Relaxed surfaces of La9C56 (C2/m)

Miller indices refer to the conventional cell with roughly a = 7.5 Å, b = 4.3 Å, c = 46.5 Å, beta = 92.4°. A slab's termination, or an adsorbate's site, needn't be the most stable one. Unless it was free, the lattice is the bulk crystal's, which may come from another functional.

A (001) slab (56 C and 9 La atoms), relaxed in r2SCAN+rVV10 with the first 49 atoms held:
65
Lattice="4.2744 0 0 -2.1372 3.7236 0 0 0 59.6679" pbc="T T F"
La 0 2.366 12.724
C 0 0.174 13.89
C 2.137 2.712 14.477
La 2.137 0.515 15.639
C 0.713 0.403 18.125
C 3.561 0.403 18.125
C 1.424 1.645 18.132
C 2.85 1.645 18.132
C -0.712 2.886 18.125
C 0.712 2.886 18.125
La 0 1.562 20.611
C 2.137 3.083 21.769
C 2.137 1.908 22.374
La 0 3.436 23.531
C -0.709 2.08 26.048
C 0.709 2.08 26.048
C -1.427 3.323 26.049
C 1.427 3.323 26.049
C 1.427 0.839 26.058
C 2.848 0.839 26.058
C 0.713 0.829 29.357
C 3.562 0.829 29.357
C 1.425 2.07 29.356
C 2.85 2.07 29.356
C -0.713 3.311 29.357
C 0.713 3.311 29.357
C 1.425 0.825 32.721
C 2.85 0.825 32.721
C -0.713 2.066 32.721
C 0.713 2.066 32.721
C -1.425 3.307 32.722
C 1.425 3.307 32.722
C 0.711 0.815 36.02
C 3.564 0.815 36.02
C 1.427 2.054 36.029
C 2.848 2.054 36.029
C -0.709 3.297 36.03
C 0.709 3.297 36.03
La 0 1.941 38.547
C 2.137 3.469 39.704
C 2.137 2.294 40.309
La 2.137 0.092 41.467
C 0.713 0.008 43.946
C 3.561 0.008 43.946
C 1.424 1.251 43.953
C 2.85 1.251 43.953
C -0.712 2.491 43.953
C 0.712 2.491 43.953
La 0 1.138 46.439
La 2.137 3.72 7.929
C 1.423 0.008 10.23
C 2.851 0.008 10.23
C -0.714 1.247 10.221
C 0.714 1.247 10.221
C -1.425 2.492 10.232
C 1.425 2.492 10.232
C 2.137 2.665 47.602
C 2.137 1.484 48.197
La 0 3.016 49.358
C 1.426 0.425 51.886
C 2.848 0.425 51.886
C -0.71 1.667 51.877
C 0.71 1.667 51.877
C -1.426 2.909 51.877
C 1.426 2.909 51.877

A (113) slab (224 C and 36 La atoms), relaxed in r2SCAN+rVV10 with the first 96 atoms held:
260
Lattice="4.2934 0 0 0.2944 48.0017 0 0 0 29.9502" pbc="T T F"
C 0.288 24.328 12.458
C 3.151 24.329 12.458
C 0.68 4.53 12.606
C 3.543 4.529 12.605
C 1.677 47.539 12.564
C 3.111 47.548 12.569
C 2.071 27.74 12.71
C 3.502 27.74 12.71
La 3.039 41.91 12.748
C 1.534 16.39 12.818
La 1.068 36.763 12.778
C 0.985 31.089 12.944
C 2.416 31.099 12.943
C 0.654 12.578 12.997
C 2.084 12.577 12.996
La 4.255 1.877 13.182
C 2.096 20.657 13.421
C 3.527 20.667 13.42
C 2.428 39.178 13.367
C 3.858 39.178 13.367
C 2.978 35.365 13.546
La 1.473 9.846 13.616
La 3.444 14.993 13.586
C 1.01 24.015 13.653
C 2.441 24.016 13.654
C 1.401 4.208 13.795
C 2.835 4.217 13.8
C 0.969 47.226 13.759
C 3.832 47.226 13.758
C 1.361 27.427 13.906
C 4.224 27.428 13.906
C 3.997 34.632 13.958
C 0.277 30.777 14.137
C 3.137 30.785 14.144
C 2.808 12.271 14.193
C 4.238 12.265 14.191
C 3.378 8.444 14.38
La 0.37 44.494 14.388
C 1.388 20.345 14.613
C 4.247 20.343 14.617
C 0.286 38.859 14.56
C 1.718 38.865 14.564
La 1.607 33.236 14.723
C 0.113 7.727 14.802
C 0.301 23.702 14.849
C 3.163 23.703 14.849
C 0.691 3.894 14.993
C 3.556 3.905 14.994
C 1.694 46.923 14.957
C 3.121 46.912 14.956
C 2.083 27.115 15.101
C 3.514 27.115 15.101
C 2.271 43.09 15.148
La 0.777 17.582 15.228
C 0.996 30.472 15.337
C 2.431 30.474 15.334
C 0.666 11.952 15.386
C 2.098 11.958 15.39
La 2.014 6.323 15.563
C 3.3 42.373 15.57
C 2.107 20.041 15.813
C 3.541 20.032 15.807
C 3.87 38.546 15.757
C 2.439 38.552 15.759
C 2.68 16.186 15.992
C 1.023 23.39 16.044
C 2.454 23.39 16.045
C 1.416 3.591 16.191
C 2.845 3.591 16.192
C 0.983 46.609 16.155
C 3.843 46.601 16.15
C 1.374 26.802 16.297
C 4.236 26.801 16.296
La 0.912 40.972 16.334
C 3.7 15.452 16.405
La 3.233 35.824 16.365
C 0.288 30.16 16.529
C 3.15 30.15 16.531
C 2.819 11.639 16.583
C 4.25 11.639 16.583
La 2.128 0.939 16.768
C 1.4 19.729 17.006
C 4.261 19.718 17.007
C 0.3 38.24 16.954
C 1.73 38.24 16.953
C 0.85 34.427 17.132
La 3.638 8.907 17.203
La 1.317 14.054 17.172
C 0.313 23.077 17.24
C 3.176 23.077 17.24
C 1.705 46.287 17.345
C 3.134 46.288 17.345
C 0.707 3.278 17.386
C 3.567 3.269 17.381
C 2.096 26.489 17.492
C 3.527 26.488 17.492
La 0.357 19.163 7.725
C 0.624 6.393 8.044
C 3.548 6.53 8.095
C 2.168 28.973 8.079
C 3.399 28.968 8.078
C 2.004 13.822 8.234
C 0.716 13.851 8.228
C 2.944 44.041 8.186
La 1.796 8.34 8.373
C 2.031 44.87 8.425
C 2.115 20.911 8.536
C 1.057 32.985 8.53
C 3.799 40.407 8.548
C 3.496 21.013 8.572
C 2.337 33.064 8.572
C 2.433 40.571 8.598
C 2.349 17.93 8.832
La 0.665 42.564 8.819
C 1.103 25.094 8.972
C 2.334 25.091 8.973
C 0.648 0.945 9.143
La 1.805 2.953 9.122
C 1.375 5.702 9.055
C 2.815 5.758 9.07
La 2.946 37.755 9.094
C 3.581 1.132 9.191
C 1.335 28.679 9.152
C 4.234 28.676 9.151
C 4.215 13.415 9.332
C 2.805 13.474 9.349
C 3.36 17.283 9.292
C 3.131 32.237 9.415
C 0.254 32.256 9.421
C 1.387 21.168 9.75
C 0.254 39.959 9.711
C 1.687 40.041 9.727
C 4.232 21.205 9.77
La 1.081 15.847 10.017
C 0.677 36.527 9.955
C 0.27 24.86 10.06
C 3.168 24.861 10.061
C 1.389 0.33 10.197
C 2.821 0.424 10.22
C 0.669 5.202 10.21
C 3.532 5.157 10.182
C 2.073 28.36 10.339
C 3.497 28.359 10.338
La 3.405 10.769 10.365
C 1.699 35.827 10.381
C 0.652 13.152 10.561
C 2.077 13.215 10.579
C 2.409 31.745 10.559
C 0.981 31.774 10.578
La 2.399 45.433 10.787
C 1.059 9.346 10.856
La 3.635 34.347 10.941
C 2.411 39.739 10.947
C 3.844 39.735 10.947
C 2.094 21.169 10.998
C 3.527 21.178 11.009
C 2.106 8.599 11.226
C 1.007 24.6 11.262
C 2.431 24.602 11.262
C 1.389 4.793 11.385
C 2.822 4.762 11.376
C 0.966 47.879 11.364
C 3.828 47.894 11.361
C 1.351 28.047 11.526
C 4.22 28.047 11.526
C 4.364 43.974 11.495
La 2.845 18.476 11.706
C 4.233 12.94 11.796
C 2.792 12.962 11.803
C 0.268 31.432 11.756
C 3.127 31.421 11.755
C 1.094 43.276 11.929
La 4.041 7.252 11.955
C 1.377 20.961 12.221
C 4.244 20.964 12.228
C 0.274 39.497 12.168
C 1.703 39.484 12.165
C 0.488 17.105 12.416
C 1.896 33.712 17.534
C 1.007 29.856 17.729
C 2.433 29.853 17.722
C 0.681 11.333 17.785
C 2.111 11.32 17.782
C 1.291 7.542 18.022
La 2.637 43.565 17.995
C 3.886 37.855 18.148
C 2.116 19.386 18.194
C 3.55 19.396 18.195
La 3.833 32.341 18.245
C 2.444 37.877 18.155
C 1.033 22.77 18.424
C 2.458 22.77 18.424
C 2.314 6.843 18.455
C 1.418 2.938 18.586
C 2.85 2.923 18.589
C 0.995 46.024 18.565
C 3.856 46.055 18.574
C 1.377 26.217 18.688
C 4.247 26.215 18.688
C 0.279 42.218 18.725
C 3.151 29.64 18.941
C 2.833 11.082 19.004
C 4.266 11.079 19.003
La 3.043 16.47 19.01
C 0.29 29.648 18.952
C 1.325 41.471 19.094
La 4.279 5.384 19.164
C 1.403 19.043 19.372
C 4.269 19.072 19.391
C 0.307 37.602 19.372
C 1.732 37.665 19.389
C 0.685 14.99 19.569
C 0.312 22.458 19.612
C 3.181 22.459 19.612
La 3.273 40.048 19.585
C 3.562 2.391 19.73
C 1.716 45.615 19.74
C 0.701 2.485 19.754
C 3.146 45.66 19.768
C 2.115 25.957 19.89
C 3.509 25.957 19.89
La 1.304 34.97 19.934
C 1.707 14.29 19.996
C 0.698 10.777 20.223
C 2.131 10.858 20.239
C 0.997 29.65 20.2
C 2.445 29.612 20.18
C 2.131 18.561 20.53
C 3.547 18.58 20.535
C 3.872 37.344 20.602
C 2.463 37.402 20.618
C 3.317 33.534 20.659
C 2.802 1.684 20.759
C 1.442 1.871 20.807
C 1.049 22.138 20.798
C 2.444 22.141 20.799
La 0.579 47.864 20.828
La 3.732 13.062 20.856
C 1.009 45.115 20.895
C 3.863 45.059 20.88
C 1.282 25.723 20.978
C 4.344 25.726 20.978
La 1.719 8.253 21.131
C 4.329 32.887 21.118
C 4.245 10.246 21.352
C 2.879 10.41 21.402
C 1.327 17.833 21.421
C 4.341 17.754 21.378
C 3.182 29.805 21.378
C 0.269 29.907 21.414
C 0.353 5.947 21.525
La 0.588 42.477 21.577
C 0.381 36.996 21.717
C 1.668 36.967 21.722
C 3.733 6.776 21.764
C 0.216 21.844 21.871
C 3.279 21.849 21.872
C 3.129 44.287 21.855
C 1.76 44.424 21.906
La 2.027 31.654 22.225

A (112) slab (168 C and 27 La atoms), relaxed in r2SCAN+rVV10 with the first 72 atoms held:
195
Lattice="4.2934 0 0 -1.8334 47.1996 0 0 0 26.4263" pbc="T T F"
C 0.718 2.601 11.129
C 3.581 2.601 11.129
La 1.645 31.385 11.059
C -0.956 40.56 11.21
La 3.482 13.108 11.312
C -0.412 44.82 11.467
C 1.021 44.829 11.471
La 1.511 7.979 11.733
C -0.386 36.759 11.687
C 2.477 36.765 11.688
La 0 0 11.906
C -0.009 18.522 11.933
C 1.426 18.523 11.93
C 0.339 21.889 11.91
C 3.201 21.889 11.909
C -0.741 25.31 11.902
C 2.121 25.311 11.902
C 1.034 28.676 11.882
C 2.469 28.678 11.878
C -0.017 10.435 12.123
C 2.846 10.441 12.124
La 0.95 39.221 12.078
C 1.439 2.371 12.34
C 2.872 2.38 12.344
La -1.022 34.091 12.5
C 3.416 6.639 12.601
C -1.121 44.599 12.682
C 1.742 44.598 12.682
La 0.815 15.815 12.752
C 0.338 36.544 12.904
C 1.768 36.544 12.903
C 0.151 5.956 13.077
C 2.145 18.311 13.149
C 3.579 18.302 13.143
C 1.061 21.669 13.125
C 2.492 21.668 13.125
C -0.019 25.089 13.117
C 1.412 25.09 13.118
C -1.105 28.446 13.096
C 0.326 28.456 13.094
C 0.704 10.213 13.338
C 2.136 10.22 13.341
C 0.888 32.756 13.371
La 2.574 41.922 13.517
C 0.729 2.149 13.558
C 3.594 2.16 13.558
C 2.718 14.481 13.62
C 1.907 32.056 13.838
La 2.052 4.614 13.942
C -0.396 44.387 13.901
C 1.032 44.377 13.9
C 3.738 13.781 14.088
C -0.372 36.323 14.12
C 2.49 36.317 14.117
C 0.351 21.447 14.341
C 3.214 21.447 14.341
C -0.729 24.868 14.333
C 2.134 24.868 14.333
C 1.047 28.235 14.315
C 2.481 28.225 14.309
C 0.006 18.08 14.364
C 1.437 18.091 14.362
C 0.181 40.58 14.382
C -0.006 9.992 14.555
C 2.857 9.992 14.555
La -0.482 30.722 14.706
C 1.454 1.938 14.776
C 2.883 1.938 14.777
C 1.21 39.897 14.858
La 1.354 12.445 14.959
C -1.107 44.166 15.119
C 1.753 44.156 15.115
La 1.938 1.394 7.232
La 3.276 8.445 7.836
C 1.729 37.703 8.09
C 0.353 37.871 8.132
C 2.2 18.82 8.3
C 3.496 18.756 8.297
C -1.029 29.456 8.343
C 0.227 29.47 8.346
La -1.384 39.702 8.336
C 0.733 10.29 8.415
C 2.106 10.402 8.435
C 1.154 22.401 8.379
C 2.386 22.402 8.378
C 0.073 25.903 8.381
C 1.305 25.908 8.383
C -1.155 46.804 8.381
C 1.742 46.826 8.351
C 3.601 2.791 8.625
C 0.696 2.914 8.665
C 0.998 7.222 8.953
La 0.909 34.797 9.022
La 2.734 16.368 9.238
C 2.468 37.194 9.225
C -0.387 37.291 9.239
C 1.021 45.954 9.237
C -0.426 45.946 9.251
C 2.014 6.578 9.424
C 1.045 29.134 9.443
C 2.447 29.139 9.443
C -0.005 18.86 9.469
C 1.41 18.877 9.467
C 0.321 22.253 9.48
C 3.218 22.253 9.48
C -0.759 25.721 9.479
C 2.137 25.721 9.479
C -0.008 10.598 9.619
C 2.846 10.636 9.635
C 2.935 33.46 9.767
C 1.425 2.812 9.896
C 2.866 2.758 9.874
C 0.466 15.08 10.005
La 0.315 42.579 10.082
C -0.347 32.758 10.221
La 4.016 5.196 10.268
C -1.127 45.203 10.262
C 1.726 45.214 10.263
C 1.478 14.412 10.502
C 0.326 36.974 10.461
C 1.764 36.964 10.46
C -0.725 18.728 10.701
C 2.135 18.724 10.706
C 1.058 22.08 10.698
C 2.481 22.081 10.697
C -0.022 25.517 10.692
C 1.401 25.516 10.692
C -1.111 28.889 10.661
C 0.313 28.879 10.659
C 2.275 41.22 10.741
C 0.698 10.626 10.887
C 2.132 10.636 10.887
La 3.798 7.347 15.405
C 0.346 36.189 15.365
C 1.775 36.219 15.366
C -0.009 24.708 15.55
C 1.414 24.709 15.55
C 3.196 28.108 15.542
La 0.337 46.543 15.492
C 2.16 17.894 15.591
C 3.586 17.909 15.591
C 1.071 21.258 15.554
C 2.495 21.258 15.554
C 0.335 28.12 15.551
C 0.711 9.82 15.796
C 2.147 9.81 15.794
La -1.062 38.689 15.811
C 0.741 1.672 16.003
C 3.596 1.692 16.005
La 1.302 33.557 16.079
C 1.502 6.02 16.224
C -0.399 43.885 16.349
C 1.052 43.898 16.336
La 3.1 15.201 16.371
C -0.381 35.965 16.601
C 2.504 36.002 16.61
C 2.501 5.306 16.675
C 0.025 17.689 16.814
C 1.432 17.657 16.805
C 0.335 21.078 16.77
C 3.232 21.079 16.77
C -0.746 24.577 16.772
C 2.152 24.577 16.772
C 2.49 28.23 16.777
C 1.043 28.257 16.79
C -0.996 32.208 16.944
C 0 9.84 17.05
C 2.854 9.865 17.062
C 0.814 13.84 17.238
C 1.463 1.474 17.25
C 2.874 1.518 17.253
La 0.236 3.96 17.409
C 0.02 31.605 17.459
C -1.117 43.5 17.537
C 1.781 43.563 17.515
C 1.829 13.207 17.722
C 0.418 35.7 17.742
C 1.705 35.695 17.746
C 2.236 17.364 17.934
C 3.518 17.402 17.947
C 1.168 20.915 17.87
C 2.4 20.92 17.872
C 0.086 24.467 17.88
C 1.318 24.467 17.878
C -1.068 28.588 17.942
C 0.317 28.659 17.964
C -1.44 39.924 18.03
C 0.74 10.09 18.247
C 2.117 10.188 18.263
C 0.67 1.533 18.441
C 3.671 1.547 18.431
La 2.004 30.492 18.664
La 0.568 41.92 18.806
La -0.46 12.027 18.882
C 2.714 40.493 19.141

A (11-3) slab (224 C and 36 La atoms), relaxed in r2SCAN+rVV10 with the first 93 atoms held:
260
Lattice="4.2934 0 0 0.4081 47.5218 0 0 0 29.9421" pbc="T T F"
La 3.558 15.026 12.412
C 1.326 8.76 12.462
C 1.158 46.993 12.461
C 4.022 46.992 12.46
C 1.491 4.465 12.652
C 2.921 4.466 12.653
La 0.891 18.077 12.703
La 3.385 36.432 12.702
C 1.324 42.698 12.651
C 0.767 12.606 12.98
C 2.198 12.605 12.98
C 0.429 30.923 13.001
C 3.289 30.934 13.003
C 2.222 27.569 13.104
C 3.653 27.57 13.104
C 2.355 8.312 13.164
C 1.149 24.151 13.216
C 2.58 24.151 13.217
C 1.513 20.797 13.317
C 4.375 20.788 13.323
C 2.603 39.108 13.342
C 4.035 39.115 13.342
C 1.883 47.265 13.667
C 3.311 47.255 13.671
C 0.783 4.727 13.859
C 3.643 4.717 13.859
C 2.794 17.179 14.017
C 1.001 35.533 14.019
La 3.229 41.795 13.966
C 2.922 12.874 14.186
C 4.352 12.868 14.187
C 1.147 31.195 14.209
C 2.582 31.195 14.205
C 1.513 27.831 14.312
C 4.375 27.832 14.312
La 0.56 44.841 14.259
La 2.204 2.362 14.368
C 0.44 24.413 14.424
C 3.302 24.414 14.424
La 4.255 7.404 14.477
C 2.233 21.05 14.531
C 3.668 21.05 14.527
C 0.463 39.377 14.549
C 1.893 39.371 14.55
C 3.814 16.712 14.717
C 2.021 35.066 14.719
La 1.586 10.45 14.769
C 0.764 0.006 14.877
C 3.624 -0.004 14.877
C 1.504 4.99 15.065
C 2.932 4.98 15.069
C 0.78 13.13 15.394
C 2.212 13.137 15.394
C 3.302 31.448 15.419
C 0.44 31.457 15.413
C 2.235 28.094 15.519
C 3.666 28.094 15.519
C 1.162 24.675 15.632
C 2.593 24.676 15.632
C 2.461 43.933 15.572
C 1.527 21.311 15.733
C 4.386 21.322 15.735
C 2.617 39.64 15.756
C 4.048 39.639 15.756
La 1.43 15.813 16.034
La 3.925 34.168 16.033
C 1.486 0.257 16.083
C 2.916 0.258 16.083
C 3.492 9.547 16.085
C 0.793 5.253 16.276
C 3.657 5.252 16.275
La 3.056 18.865 16.326
La 1.257 37.219 16.324
C 3.489 43.485 16.274
C 2.933 13.393 16.603
C 4.364 13.393 16.603
C 1.161 31.721 16.626
C 2.594 31.71 16.624
C 1.525 28.357 16.727
C 4.388 28.356 16.727
C 0.227 9.099 16.786
C 0.452 24.938 16.84
C 3.315 24.938 16.839
C 2.247 21.576 16.945
C 3.679 21.584 16.939
C 0.476 39.895 16.964
C 1.907 39.902 16.964
C 0.775 0.52 17.293
C 3.641 0.53 17.289
C 1.515 5.505 17.482
C 2.948 5.515 17.482
C 3.167 36.321 17.641
La 1.101 42.582 17.589
La 0.094 0.283 7.212
C 0.842 11.707 8.133
C 2.122 11.718 8.15
C 3.351 29.929 8.23
C 0.339 29.963 8.238
C 1.505 2.034 8.364
C 2.895 2.022 8.362
C 2.321 26.491 8.435
C 3.552 26.486 8.436
C 1.245 23.015 8.559
C 2.476 23.009 8.564
La 3.059 17.174 8.728
C 1.484 19.117 8.743
C 4.406 19.16 8.744
La 1.217 35.461 8.731
C 2.616 37.438 8.726
C 3.984 37.418 8.721
C 2.139 42.506 8.767
C 1.893 46.481 8.79
C 3.284 46.511 8.777
La 1.282 14.125 9.093
La 3.75 32.404 9.12
C 3.065 41.775 9.208
C 0.779 2.801 9.323
C 3.62 2.798 9.322
C 3.097 8.098 9.332
C 4.336 11.746 9.31
C 2.93 11.813 9.303
C 2.552 29.999 9.398
C 1.146 30.052 9.394
C 1.487 26.727 9.521
C 4.384 26.727 9.521
C 0.413 23.292 9.637
C 3.31 23.289 9.639
C 1.874 38.114 9.747
C 3.995 7.332 9.773
C 2.221 19.797 9.763
C 3.664 19.817 9.763
C 0.437 38.082 9.753
C 1.168 46.585 10.02
C 4.012 46.598 10.015
C 1.483 3.441 10.379
C 2.919 3.45 10.373
C 0.605 16.408 10.401
C 3.032 34.704 10.415
La 0.829 40.929 10.393
C 0.769 11.996 10.547
C 2.2 12.039 10.54
C 3.282 30.236 10.622
C 0.414 30.268 10.615
La 2.661 44.16 10.624
C 2.224 26.999 10.72
C 3.649 26.998 10.72
C 1.15 23.593 10.829
C 2.575 23.592 10.83
La 1.773 6.498 10.906
C 1.513 20.251 10.916
C 4.373 20.255 10.92
C 4.02 38.517 10.928
C 2.591 38.568 10.915
C 1.627 15.987 11.108
C 4.051 34.29 11.125
C 1.875 46.815 11.24
C 3.306 46.826 11.236
La 3.645 9.7 11.253
C 0.763 3.968 11.504
C 3.639 3.999 11.492
C 4.351 12.394 11.74
C 2.909 12.379 11.75
C 1.136 30.614 11.811
C 2.568 30.633 11.797
C 1.503 27.284 11.914
C 4.371 27.283 11.915
C 4.6 43.185 11.947
C 0.429 23.879 12.024
C 3.298 23.878 12.024
C 3.657 20.546 12.115
C 2.23 20.554 12.114
C 0.453 38.819 12.138
C 1.882 38.844 12.13
La 1.676 33.348 12.435
C 0.701 17.941 17.588
La 0.079 3.132 17.816
C 0.793 13.591 17.833
C 2.227 13.585 17.827
C 0.449 31.927 17.836
C 3.309 31.936 17.838
La 2.2 8.067 17.92
C 2.246 28.587 17.929
C 3.67 28.586 17.928
La 2.805 45.67 17.899
C 1.171 25.183 18.038
C 2.596 25.183 18.038
C 1.534 21.845 18.148
C 1.731 17.35 18.226
C 4.399 21.822 18.157
C 2.628 40.18 18.173
C 4.057 40.203 18.166
C 4.196 35.821 18.321
C 1.491 0.829 18.502
C 2.929 0.859 18.488
C 0.813 5.601 18.746
C 3.659 5.599 18.736
La 3.949 10.875 19.026
C 2.942 13.552 19.075
C 4.38 13.554 19.09
C 1.524 28.803 19.138
C 4.393 28.804 19.137
C 1.168 32.09 19.067
C 2.59 32.103 19.062
C 0.45 25.412 19.244
C 3.318 25.411 19.244
C 0.433 44.79 19.246
La 3.675 16.287 19.313
C 2.259 22.099 19.363
C 3.68 22.053 19.366
C 0.488 40.516 19.374
C 1.919 40.474 19.386
La 1.843 34.822 19.577
C 0.785 1.245 19.684
C 3.638 1.209 19.686
La 1.251 19.523 19.812
C 1.559 9.644 19.918
La 3.673 38.073 19.874
C 1.52 5.37 19.997
C 2.965 5.399 19.988
C 1.46 44.463 19.984
C 0.805 13.167 20.291
C 2.241 13.197 20.274
C 2.261 29.013 20.349
C 3.657 29.015 20.349
C 0.436 32.352 20.276
C 3.326 32.357 20.278
C 2.615 8.988 20.482
C 1.186 25.626 20.455
C 2.583 25.626 20.455
C 2.633 40.977 20.532
C 4.072 41 20.529
C 4.42 22.249 20.597
C 1.522 22.29 20.591
C 2.932 1.516 20.899
C 1.496 1.6 20.896
C 3.33 18.549 20.876
C 1.437 37.213 21.022
C 0.81 5.017 21.197
C 3.686 5.062 21.175
La 0.252 7.645 21.186
C 2.989 12.593 21.33
C 4.199 17.73 21.286
La 0.75 46.793 21.311
C 4.378 12.503 21.355
C 1.429 29.2 21.446
C 4.491 29.208 21.444
C 2.512 32.632 21.387
C 1.247 32.668 21.383
C 2.364 36.467 21.433
C 0.522 41.71 21.525
C 1.893 41.706 21.515
C 0.353 25.807 21.552
C 3.415 25.814 21.552
La 3.317 43.698 21.597
C 2.346 22.399 21.72
C 3.589 22.394 21.712
C 3.665 1.892 22.073
C 0.76 2.017 22.073
La 1.824 10.785 22.284
La 2.42 3.796 22.915

A (111) slab (168 C and 27 La atoms), relaxed in r2SCAN+rVV10 with the first 65 atoms held:
195
Lattice="4.2934 0 0 0.3323 46.6791 0 0 0 26.3827" pbc="T T F"
C 0.888 32.77 11.508
C 0.718 2.533 11.629
C 3.581 2.532 11.629
C 0.326 28.462 11.568
C 3.188 28.452 11.571
La 1.511 7.941 11.811
C 1.412 25.108 11.855
C 4.274 25.107 11.854
C 4.475 40.649 11.904
C 2.846 10.426 12.009
C 4.276 10.42 12.008
C 1.907 32.109 12.029
C 2.49 36.378 11.974
C 3.921 36.385 11.976
C 1.061 21.698 12.129
C 2.492 21.697 12.13
La 0.815 15.832 12.215
C 3.579 18.342 12.41
C 2.145 18.352 12.416
C 1.21 40.006 12.432
C 1.753 44.272 12.356
C 3.186 44.282 12.359
La 0 0 12.607
C 3.416 6.673 12.781
C 1.047 28.337 12.803
C 2.481 28.327 12.797
C 1.439 2.397 12.854
C 2.872 2.407 12.858
La 3.811 30.847 12.998
C 2.134 24.982 13.084
C 3.565 24.981 13.084
C 0.704 10.294 13.237
C 2.136 10.301 13.239
C 2.718 14.57 13.184
C 0.349 36.259 13.205
C 1.78 36.253 13.204
C 0.151 6.03 13.309
C 0.351 21.572 13.359
C 3.214 21.571 13.359
La 3.115 38.738 13.402
C 1.437 18.227 13.642
C 4.299 18.217 13.645
C 1.044 44.147 13.584
C 3.908 44.146 13.584
C 3.738 13.909 13.705
C 0.341 28.212 14.027
C 3.199 28.211 14.03
C 0.729 2.272 14.086
C 3.594 2.282 14.085
La 1.143 33.657 14.223
La 2.052 4.759 14.276
C 1.425 24.857 14.313
C 4.287 24.857 14.313
C 2.504 36.134 14.434
C 3.934 36.134 14.434
C 2.857 10.169 14.467
C 4.288 10.169 14.467
C 1.073 21.446 14.588
C 2.504 21.446 14.588
La 0.446 41.543 14.625
La 1.354 12.646 14.678
C 1.769 44.031 14.815
C 3.197 44.021 14.816
C 2.157 18.091 14.875
C 3.592 18.092 14.871
La 2.483 46.418 7.003
La 3.27 7.983 7.899
C 1.108 28.676 7.941
C 2.379 28.735 7.954
C 1.456 1.768 8.062
C 2.83 1.774 8.061
La 2.603 15.734 8.217
C 0.723 9.883 8.34
C 2.1 9.992 8.346
C 2.226 25.275 8.29
C 3.458 25.281 8.289
C 2.689 33.141 8.313
C 0.411 36.756 8.321
C 1.69 36.785 8.341
C 3.618 32.306 8.472
C 0.247 21.776 8.56
C 3.309 21.776 8.565
C 1.94 41.216 8.681
C 4.308 17.602 8.813
C 1.401 17.681 8.829
C 2.853 40.359 8.82
C 1.022 45.376 8.787
C 3.917 45.371 8.789
C 0.978 6.864 9.104
C 0.301 28.533 9.091
C 3.196 28.592 9.098
C 0.715 2.297 9.15
C 3.575 2.284 9.151
La 1.385 31.087 9.235
C 1.393 25.233 9.401
C 4.29 25.233 9.401
C 4.279 10.329 9.501
C 2.841 10.356 9.512
C 0.296 14.675 9.465
C 3.904 36.542 9.474
C 2.5 36.63 9.485
La 0.62 39.088 9.559
C 1.999 6.296 9.663
C 1.078 21.77 9.674
C 2.474 21.769 9.675
C 3.584 18.107 9.947
C 1.74 44.907 9.927
C 3.196 44.903 9.927
C 2.136 18.133 9.96
C 1.314 14.181 10.084
C 1.04 28.485 10.332
C 2.463 28.514 10.333
C 1.426 2.517 10.375
C 2.863 2.499 10.375
La 4.002 5.056 10.647
C 2.13 25.18 10.629
C 3.554 25.18 10.629
La 3.203 34.029 10.628
C 0.345 36.483 10.732
C 1.77 36.52 10.733
C 0.693 10.507 10.758
C 2.129 10.498 10.757
C 3.211 21.75 10.904
C 0.341 21.752 10.903
La 2.503 41.968 11.043
La 3.318 12.952 11.083
C 1.041 44.504 11.112
C 3.896 44.503 11.116
C 1.43 18.367 11.177
C 4.291 18.355 11.169
C 3.122 32.459 15.215
C 2.877 2.147 15.323
C 1.44 2.156 15.326
C 1.057 28.047 15.264
C 2.488 28.054 15.259
La 3.86 7.572 15.532
C 2.145 24.741 15.535
C 3.568 24.742 15.535
C 2.427 40.287 15.641
C 0.714 10.088 15.719
C 2.151 10.073 15.719
C 4.162 31.819 15.735
C 0.352 35.991 15.669
C 1.789 35.992 15.669
C 0.355 21.319 15.809
C 3.225 21.319 15.809
La 3.148 15.423 15.863
C 1.445 17.941 16.099
C 4.313 17.974 16.108
C 3.462 39.603 16.122
C 1.055 43.924 16.063
C 3.914 43.923 16.059
La 2.515 46.347 16.307
C 1.572 6.266 16.503
C 0.333 27.977 16.5
C 3.217 27.965 16.503
La 1.847 30.483 16.481
C 0.726 1.959 16.564
C 3.584 2.02 16.58
C 0.845 14.153 16.817
C 1.408 24.64 16.76
C 4.305 24.641 16.76
C 2.501 35.744 16.908
C 3.939 35.829 16.909
La 1.135 38.253 16.946
C 2.567 5.591 16.994
C 4.299 10.234 16.966
C 2.859 10.255 16.976
C 1.092 21.186 17.031
C 2.488 21.186 17.031
C 2.182 17.728 17.327
C 3.585 17.755 17.331
C 1.769 43.618 17.289
C 3.207 43.684 17.292
C 1.871 13.647 17.412
C 1.134 28.119 17.661
C 2.417 28.053 17.659
C 1.473 2.074 17.801
C 2.828 2.226 17.81
La 0.316 4.229 17.946
C 2.24 24.555 17.869
C 3.472 24.558 17.868
La 3.505 33.436 18.045
C 0.747 10.608 18.129
C 2.126 10.706 18.135
C 0.26 21.065 18.138
C 3.322 21.061 18.135
C 1.762 35.252 18.055
C 0.385 35.424 18.081
C 1.365 17.388 18.421
C 4.397 17.354 18.418
La 2.759 41.177 18.382
C 1.026 43.01 18.374
C 3.955 43.146 18.395
La 3.863 12.596 18.663
